Relaxed structures from a DFT study of AlMe3 adsorbed on Si(100)-(2×1), with one NH2 and one H on each dimer, and every NH2 on the same side of the row

They can include metastable forms and reference structures, such as a clean host or a free molecule. Learned potentials proposed many of the starting structures, and made any amorphous part.

A slab (AlC3H37N4Si56), relaxed in r2SCAN+rVV10 with the first 32 atoms held:
101
Lattice="10.8715 0 0 0 10.8715 0 0 0 32" pbc="T T F"
H 0.806 0.806 5.006
H 6.239 0.804 5
H 1.912 1.912 5.006
H 7.35 1.914 5
H 3.524 3.524 5.006
H 8.957 3.522 5
H 4.63 4.63 5.006
H 10.068 4.632 5
H 0.804 6.239 5
H 6.242 6.242 5.006
H 7.348 7.348 5.006
H 1.914 7.35 5
H 3.522 8.957 5
H 8.959 8.959 5.006
H 4.632 10.068 5
H 10.066 10.066 5.006
Si 0 0 5.928
Si 5.436 0 5.928
Si 2.718 2.718 5.928
Si 8.154 2.718 5.928
Si 0 5.436 5.928
Si 5.436 5.436 5.928
Si 2.718 8.154 5.928
Si 8.154 8.154 5.928
Si 4.077 1.359 7.287
Si 9.513 1.359 7.287
Si 1.359 4.077 7.287
Si 6.795 4.077 7.287
Si 4.077 6.795 7.287
Si 9.513 6.795 7.287
Si 1.359 9.513 7.287
Si 6.795 9.513 7.287
Si 8.126 0.023 8.644
Si 5.448 2.695 8.645
Si 10.852 2.743 8.644
Si 8.182 5.418 8.642
Si 2.694 5.457 8.646
Si 0.021 8.122 8.64
Si 5.414 8.18 8.645
Si 2.746 10.855 8.644
Si 1.371 1.372 9.922
Si 4.064 4.07 9.931
Si 6.804 6.803 9.917
Si 9.502 9.495 9.907
Si 6.779 1.355 10.08
Si 9.523 4.085 10.08
Si 1.357 6.791 10.085
Si 4.082 9.522 10.085
Si 5.456 5.423 11.212
Si 0.021 10.839 11.189
Si 2.703 2.73 11.284
Si 8.15 8.158 11.259
Si 8.151 2.719 11.448
Si 5.432 0.003 11.507
Si 0.011 5.431 11.503
Si 2.725 8.153 11.469
Si 9.592 1.26 12.628
Si 6.737 4.149 12.711
Si 4.175 6.719 12.675
Si 9.441 6.862 12.737
Si 1.295 9.587 12.714
Si 3.995 1.438 12.765
Si 1.444 4.036 12.808
Si 6.871 9.45 12.766
Si 0.459 2.19 13.905
Si 7.636 5.949 13.936
Si 10.38 8.659 13.933
Si 2.19 0.5 13.97
Si 4.956 3.235 13.952
Si 3.291 4.986 13.997
Si 5.904 7.661 13.964
Si 8.703 10.388 13.95
H 5.378 2.868 15.339
H 9.826 3.235 15.344
H 8.009 5.548 15.33
H 10.751 8.315 15.342
H 2.521 0.095 15.365
N 10.553 2.537 15.514
N 5.28 8.118 15.509
N 8.508 0.067 15.606
N 3.119 5.615 15.608
H 2.486 6.402 15.694
H 7.708 0.65 15.819
H 10.028 1.692 15.78
H 0.24 5.528 15.86
H 4.747 7.405 15.996
H 2.915 2.736 16.107
H 5.857 8.64 16.151
H 2.866 4.939 16.322
H 8.623 10.254 16.341
C 0.131 5.212 16.907
C 2.457 2.709 17.103
Al 0.555 3.286 17.193
H 9.961 5.418 17.183
H 2.541 1.669 17.438
H 0.741 5.899 17.504
H 3.117 3.286 17.762
H 9.283 2.583 18.486
H 10.479 1.29 18.558
C 10.356 2.38 18.583
H 10.634 2.693 19.595

A slab (AlC3H37N4Si56), relaxed in r2SCAN+rVV10 with the first 32 atoms held:
101
Lattice="10.8715 0 0 0 10.8715 0 0 0 32" pbc="T T F"
H 0.806 0.806 5.006
H 6.239 0.804 5
H 1.912 1.912 5.006
H 7.35 1.914 5
H 3.524 3.524 5.006
H 8.957 3.522 5
H 4.63 4.63 5.006
H 10.068 4.632 5
H 0.804 6.239 5
H 6.242 6.242 5.006
H 7.348 7.348 5.006
H 1.914 7.35 5
H 3.522 8.957 5
H 8.959 8.959 5.006
H 4.632 10.068 5
H 10.066 10.066 5.006
Si 0 0 5.928
Si 5.436 0 5.928
Si 2.718 2.718 5.928
Si 8.154 2.718 5.928
Si 0 5.436 5.928
Si 5.436 5.436 5.928
Si 2.718 8.154 5.928
Si 8.154 8.154 5.928
Si 4.077 1.359 7.287
Si 9.513 1.359 7.287
Si 1.359 4.077 7.287
Si 6.795 4.077 7.287
Si 4.077 6.795 7.287
Si 9.513 6.795 7.287
Si 1.359 9.513 7.287
Si 6.795 9.513 7.287
Si 8.132 0.026 8.644
Si 5.463 2.702 8.644
Si 10.844 2.741 8.643
Si 8.165 5.415 8.646
Si 2.699 5.461 8.644
Si 0.029 8.135 8.642
Si 5.411 8.175 8.648
Si 2.742 10.838 8.64
Si 1.351 1.342 9.904
Si 4.089 4.091 9.923
Si 6.782 6.79 9.934
Si 9.521 9.519 9.914
Si 6.796 1.364 10.083
Si 9.498 4.074 10.079
Si 1.372 6.804 10.081
Si 4.074 9.507 10.089
Si 2.737 2.688 11.19
Si 8.169 8.149 11.217
Si 0 0.002 11.25
Si 5.419 5.451 11.287
Si 0 5.439 11.448
Si 8.149 2.717 11.498
Si 2.728 8.148 11.51
Si 5.444 10.866 11.472
Si 1.44 3.981 12.631
Si 9.596 1.297 12.75
Si 4.006 1.427 12.711
Si 9.454 6.867 12.707
Si 6.902 9.448 12.692
Si 1.284 9.584 12.739
Si 6.716 4.152 12.757
Si 4.167 6.756 12.82
Si 2.219 0.509 13.939
Si 0.542 2.241 13.948
Si 3.18 4.906 13.912
Si 7.678 5.945 13.946
Si 10.356 8.658 13.943
Si 4.908 3.213 13.959
Si 6.024 7.703 14.004
Si 8.661 10.385 13.977
H 2.596 0.161 15.344
H 8.105 5.574 15.331
H 10.729 8.258 15.335
H 5.25 2.802 15.353
H 1.673 5.917 15.373
N 2.414 5.232 15.531
N 0.327 2.806 15.595
N 5.886 8.31 15.622
N 8.31 10.849 15.608
H 10.448 3.471 15.747
H 5.314 9.138 15.729
H 7.936 0.902 15.772
H 1.909 4.377 15.804
H 3.014 8.229 15.826
H 5.652 5.432 16.096
H 7.815 10.168 16.172
H 0.26 2.088 16.306
H 5.602 7.64 16.329
C 2.884 7.925 16.873
C 5.197 5.407 17.094
H 1.837 8.133 17.128
Al 3.302 6.003 17.194
H 5.267 4.365 17.425
H 3.48 8.62 17.474
H 5.868 5.972 17.752
H 1.168 5.35 18.528
H 2.339 4.036 18.589
C 2.239 5.127 18.607
H 2.539 5.443 19.611

A slab (AlC3H37N4Si56), relaxed in r2SCAN+rVV10 with the first 32 atoms held:
101
Lattice="10.8715 0 0 0 10.8715 0 0 0 32" pbc="T T F"
H 0.806 0.806 5.006
H 6.239 0.804 5
H 1.912 1.912 5.006
H 7.35 1.914 5
H 3.524 3.524 5.006
H 8.957 3.522 5
H 4.63 4.63 5.006
H 10.068 4.632 5
H 0.804 6.239 5
H 6.242 6.242 5.006
H 7.348 7.348 5.006
H 1.914 7.35 5
H 3.522 8.957 5
H 8.959 8.959 5.006
H 4.632 10.068 5
H 10.066 10.066 5.006
Si 0 0 5.928
Si 5.436 0 5.928
Si 2.718 2.718 5.928
Si 8.154 2.718 5.928
Si 0 5.436 5.928
Si 5.436 5.436 5.928
Si 2.718 8.154 5.928
Si 8.154 8.154 5.928
Si 4.077 1.359 7.287
Si 9.513 1.359 7.287
Si 1.359 4.077 7.287
Si 6.795 4.077 7.287
Si 4.077 6.795 7.287
Si 9.513 6.795 7.287
Si 1.359 9.513 7.287
Si 6.795 9.513 7.287
Si 8.132 0.026 8.644
Si 5.463 2.701 8.644
Si 10.844 2.741 8.643
Si 8.165 5.415 8.646
Si 2.699 5.461 8.643
Si 0.029 8.134 8.642
Si 5.411 8.175 8.648
Si 2.742 10.838 8.64
Si 1.351 1.342 9.904
Si 4.089 4.091 9.923
Si 6.782 6.791 9.934
Si 9.521 9.518 9.914
Si 6.796 1.364 10.082
Si 9.498 4.074 10.079
Si 1.372 6.804 10.081
Si 4.074 9.507 10.089
Si 0 0.001 11.25
Si 2.737 2.687 11.19
Si 8.17 8.149 11.217
Si 5.419 5.451 11.287
Si 0 5.439 11.448
Si 8.149 2.716 11.497
Si 2.728 8.147 11.511
Si 5.444 10.865 11.472
Si 1.441 3.981 12.632
Si 9.596 1.296 12.749
Si 4.006 1.427 12.712
Si 9.454 6.867 12.708
Si 6.902 9.448 12.693
Si 1.284 9.584 12.739
Si 6.717 4.152 12.756
Si 4.167 6.755 12.821
Si 2.218 0.509 13.94
Si 0.541 2.241 13.948
Si 3.182 4.904 13.912
Si 7.679 5.944 13.945
Si 10.356 8.658 13.944
Si 4.91 3.212 13.958
Si 6.024 7.702 14.004
Si 8.661 10.385 13.978
H 2.596 0.16 15.344
H 8.105 5.574 15.33
H 10.731 8.257 15.336
H 5.253 2.801 15.352
H 1.679 5.917 15.375
N 2.418 5.229 15.53
N 0.324 2.807 15.595
N 5.891 8.307 15.624
N 8.309 10.853 15.607
H 10.445 3.471 15.746
H 5.312 9.132 15.733
H 7.942 0.909 15.771
H 1.91 4.375 15.802
H 3.028 8.227 15.84
H 5.659 5.421 16.1
H 7.811 10.176 16.173
H 0.254 2.088 16.306
H 5.616 7.636 16.333
C 2.894 7.916 16.885
C 5.202 5.396 17.097
H 1.847 8.126 17.138
Al 3.306 5.992 17.197
H 5.273 4.354 17.43
H 3.492 8.604 17.492
H 5.87 5.962 17.757
H 1.17 5.339 18.524
H 2.338 4.022 18.588
C 2.24 5.114 18.607
H 2.539 5.43 19.612

A slab (AlC3H37N4Si56), relaxed in r2SCAN+rVV10 with the first 32 atoms held:
101
Lattice="10.8715 0 0 0 10.8715 0 0 0 32" pbc="T T F"
H 0.806 0.806 5.006
H 6.239 0.804 5
H 1.912 1.912 5.006
H 7.35 1.914 5
H 3.524 3.524 5.006
H 8.957 3.522 5
H 4.63 4.63 5.006
H 10.068 4.632 5
H 0.804 6.239 5
H 6.242 6.242 5.006
H 7.348 7.348 5.006
H 1.914 7.35 5
H 3.522 8.957 5
H 8.959 8.959 5.006
H 4.632 10.068 5
H 10.066 10.066 5.006
Si 0 0 5.928
Si 5.436 0 5.928
Si 2.718 2.718 5.928
Si 8.154 2.718 5.928
Si 0 5.436 5.928
Si 5.436 5.436 5.928
Si 2.718 8.154 5.928
Si 8.154 8.154 5.928
Si 4.077 1.359 7.287
Si 9.513 1.359 7.287
Si 1.359 4.077 7.287
Si 6.795 4.077 7.287
Si 4.077 6.795 7.287
Si 9.513 6.795 7.287
Si 1.359 9.513 7.287
Si 6.795 9.513 7.287
Si 8.129 0.025 8.642
Si 5.455 2.697 8.645
Si 10.848 2.743 8.646
Si 8.177 5.415 8.643
Si 2.696 5.457 8.644
Si 0.024 8.129 8.642
Si 5.412 8.179 8.645
Si 2.741 10.85 8.643
Si 1.36 1.36 9.919
Si 4.074 4.077 9.927
Si 6.797 6.798 9.918
Si 9.511 9.511 9.911
Si 6.793 1.362 10.082
Si 9.511 4.081 10.086
Si 1.359 6.79 10.081
Si 4.076 9.516 10.084
Si 2.723 2.707 11.248
Si 5.448 5.432 11.237
Si 8.158 8.155 11.235
Si 0.005 10.86 11.224
Si 5.441 0 11.483
Si 8.152 2.72 11.481
Si 0.003 5.435 11.49
Si 2.72 8.145 11.476
Si 9.594 1.282 12.701
Si 4.008 1.425 12.741
Si 1.421 3.98 12.737
Si 6.726 4.155 12.739
Si 4.178 6.737 12.719
Si 9.439 6.873 12.729
Si 6.88 9.446 12.723
Si 1.287 9.579 12.715
Si 2.206 0.491 13.936
Si 3.221 4.944 13.91
Si 10.362 8.669 13.942
Si 0.473 2.2 13.983
Si 4.934 3.224 13.96
Si 7.656 5.946 13.956
Si 5.967 7.674 13.986
Si 8.667 10.394 13.967
H 2.583 0.067 15.319
H 5.33 2.846 15.347
H 8.051 5.574 15.347
H 10.747 8.289 15.339
N 10.743 2.651 15.543
N 2.651 5.534 15.547
N 8.364 0.07 15.595
H 1.634 5.482 15.594
H 2.87 6.525 15.639
N 5.676 8.19 15.612
H 7.723 0.849 15.686
H 5.138 9.026 15.789
H 10.066 2.004 15.933
H 2.782 2.437 16.119
H 0.555 2.881 16.254
H 5.555 7.506 16.346
H 8.098 10.229 16.263
H 5.679 5.32 16.352
C 2.939 2.785 17.147
Al 3.303 4.73 17.324
C 5.226 5.228 17.347
H 3.795 2.207 17.514
H 2.076 2.446 17.732
H 5.819 4.462 17.859
H 5.42 6.161 17.888
H 1.056 5.548 18.358
H 2.27 6.813 18.507
C 2.12 5.728 18.551
H 2.287 5.443 19.596

A slab (AlC3H37N4Si56), relaxed in r2SCAN+rVV10 with the first 32 atoms held:
101
Lattice="10.8715 0 0 0 10.8715 0 0 0 32" pbc="T T F"
H 0.806 0.806 5.006
H 6.239 0.804 5
H 1.912 1.912 5.006
H 7.35 1.914 5
H 3.524 3.524 5.006
H 8.957 3.522 5
H 4.63 4.63 5.006
H 10.068 4.632 5
H 0.804 6.239 5
H 6.242 6.242 5.006
H 7.348 7.348 5.006
H 1.914 7.35 5
H 3.522 8.957 5
H 8.959 8.959 5.006
H 4.632 10.068 5
H 10.066 10.066 5.006
Si 0 0 5.928
Si 5.436 0 5.928
Si 2.718 2.718 5.928
Si 8.154 2.718 5.928
Si 0 5.436 5.928
Si 5.436 5.436 5.928
Si 2.718 8.154 5.928
Si 8.154 8.154 5.928
Si 4.077 1.359 7.287
Si 9.513 1.359 7.287
Si 1.359 4.077 7.287
Si 6.795 4.077 7.287
Si 4.077 6.795 7.287
Si 9.513 6.795 7.287
Si 1.359 9.513 7.287
Si 6.795 9.513 7.287
Si 8.133 0.022 8.641
Si 5.457 2.699 8.644
Si 10.849 2.74 8.644
Si 8.171 5.416 8.645
Si 2.696 5.459 8.642
Si 0.026 8.133 8.643
Si 5.412 8.176 8.645
Si 2.741 10.845 8.644
Si 1.36 1.356 9.919
Si 4.082 4.087 9.924
Si 6.788 6.795 9.927
Si 9.514 9.514 9.918
Si 6.792 1.355 10.074
Si 9.511 4.079 10.078
Si 1.368 6.8 10.079
Si 4.072 9.504 10.086
Si 2.727 2.714 11.228
Si 8.16 8.151 11.234
Si 0.003 10.869 11.242
Si 5.425 5.449 11.261
Si 8.151 2.711 11.468
Si 0.01 5.441 11.466
Si 2.735 8.133 11.501
Si 5.447 10.853 11.472
Si 9.581 1.292 12.722
Si 4.023 1.421 12.712
Si 1.444 4.015 12.701
Si 6.727 4.141 12.714
Si 9.451 6.864 12.716
Si 6.886 9.442 12.725
Si 1.279 9.559 12.727
Si 4.162 6.726 12.795
Si 2.16 0.552 13.845
Si 0.461 2.282 13.945
Si 4.937 3.214 13.93
Si 7.673 5.915 13.926
Si 10.342 8.664 13.946
Si 3.215 4.899 13.989
Si 6.01 7.652 13.986
Si 8.659 10.396 13.976
H 2.529 0.224 15.284
H 5.313 2.849 15.333
H 8.043 5.546 15.328
H 10.703 8.28 15.343
N 0.008 2.839 15.512
N 8.352 0.029 15.612
H 2.885 8.209 15.635
H 7.866 0.909 15.73
N 2.739 5.105 15.656
N 5.885 8.121 15.655
H 2.281 5.975 15.904
H 5.304 8.915 15.889
H 0.667 3.454 15.974
H 5.245 0.203 16.065
H 10.481 2.178 16.166
H 7.919 10.209 16.213
H 3.451 4.912 16.348
H 5.717 7.385 16.329
C 2.646 8.479 16.67
H 1.611 8.18 16.861
C 4.761 0.221 17.049
Al 2.909 10.403 17.027
H 3.291 7.866 17.311
H 4.785 1.262 17.383
H 0.5 0.25 17.583
H 5.406 10.524 17.729
H 1.608 1.591 17.901
C 1.492 0.506 17.968
H 1.487 0.252 19.034

A slab (H28N4Si56), relaxed in r2SCAN+rVV10 with the first 32 atoms held:
88
Lattice="10.8715 0 0 0 10.8715 0 0 0 28" pbc="T T F"
H 0.806 0.806 5.006
H 6.239 0.804 5
H 1.912 1.912 5.006
H 7.35 1.914 5
H 3.524 3.524 5.006
H 8.957 3.522 5
H 4.63 4.63 5.006
H 10.068 4.632 5
H 0.804 6.239 5
H 6.242 6.242 5.006
H 7.348 7.348 5.006
H 1.914 7.35 5
H 3.522 8.957 5
H 8.959 8.959 5.006
H 4.632 10.068 5
H 10.066 10.066 5.006
Si 0 0 5.928
Si 5.436 0 5.928
Si 2.718 2.718 5.928
Si 8.154 2.718 5.928
Si 0 5.436 5.928
Si 5.436 5.436 5.928
Si 2.718 8.154 5.928
Si 8.154 8.154 5.928
Si 4.077 1.359 7.287
Si 9.513 1.359 7.287
Si 1.359 4.077 7.287
Si 6.795 4.077 7.287
Si 4.077 6.795 7.287
Si 9.513 6.795 7.287
Si 1.359 9.513 7.287
Si 6.795 9.513 7.287
Si 8.13 0.023 8.645
Si 5.459 2.692 8.641
Si 10.849 2.741 8.644
Si 8.178 5.415 8.644
Si 2.695 5.459 8.643
Si 0.018 8.133 8.644
Si 5.414 8.178 8.645
Si 2.742 10.85 8.643
Si 1.361 1.36 9.919
Si 4.076 4.072 9.915
Si 6.799 6.799 9.921
Si 9.508 9.512 9.925
Si 6.792 1.357 10.083
Si 9.511 4.076 10.081
Si 1.357 6.796 10.078
Si 4.082 9.518 10.083
Si 2.722 2.715 11.239
Si 5.448 5.421 11.224
Si 0.006 10.867 11.235
Si 8.15 8.157 11.254
Si 8.158 2.709 11.478
Si 0.006 5.431 11.477
Si 2.721 8.153 11.472
Si 5.443 10.868 11.494
Si 9.604 1.293 12.72
Si 4.004 1.431 12.732
Si 1.447 4.012 12.727
Si 6.73 4.145 12.725
Si 4.162 6.716 12.693
Si 9.443 6.857 12.725
Si 1.299 9.587 12.726
Si 6.877 9.449 12.76
Si 2.208 0.511 13.949
Si 4.927 3.231 13.939
Si 7.636 5.953 13.931
Si 10.376 8.652 13.93
Si 0.516 2.237 13.966
Si 3.239 4.96 13.96
Si 5.904 7.663 13.957
Si 8.697 10.383 13.974
H 2.578 0.136 15.348
H 5.304 2.86 15.342
H 8.014 5.572 15.332
H 10.746 8.281 15.336
N 5.286 8.121 15.51
N 0.187 2.74 15.604
N 2.94 5.502 15.595
N 8.467 10.87 15.635
H 10.57 3.621 15.702
H 2.368 6.335 15.675
H 7.795 0.732 15.822
H 4.773 7.412 16.021
H 5.855 8.674 16.133
H 10.603 2.047 16.186
H 2.577 4.8 16.229
H 8.385 10.146 16.335
